Relaxed crystal structures

BiTeSe (C2/m), relaxed in r2SCAN+rVV10:
{"group": "C2/m", "cell": {"a": 15.95, "b": 4.333, "c": 5.95, "beta": 106.44}, "sites": [["Bi", "4i", 0.1621, 0, 0.2492], ["Te", "4i", 0.4809, 0, 0.7525], ["Se", "4i", 0.2086, 0, 0.7227]]}

ZrSbSe (Immm), relaxed in r2SCAN+rVV10:
{"group": "Immm", "cell": {"a": 3.802, "b": 5.633, "c": 13.043}, "sites": [["Zr", "4i", 0, 0, 0.3595], ["Sb", "4g", 0, 0.2425, 0], ["Se", "4j", 0.5, 0, 0.2097]]}

ZrSbSe (C2/m), relaxed in r2SCAN+rVV10:
{"group": "C2/m", "cell": {"a": 10.221, "b": 3.644, "c": 8.413, "beta": 118.56}, "sites": [["Zr", "4i", 0.1532, 0, 0.178], ["Se", "4i", 0.413, 0, 0.1086], ["Sb", "4i", 0.1453, 0, 0.528]]}

GaAsSe (Pbam), relaxed in r2SCAN+rVV10:
{"group": "Pbam", "cell": {"a": 15.402, "b": 10.217, "c": 3.711}, "sites": [["Ga", "4g", 0.1334, 0.3981, 0], ["Ga", "4h", 0.2546, 0.1817, 0.5], ["As", "4g", 0.0379, 0.2091, 0], ["As", "4h", 0.1076, 0.0851, 0.5], ["Se", "4g", 0.2857, 0.3321, 0], ["Se", "4h", 0.1116, 0.5504, 0.5]]}
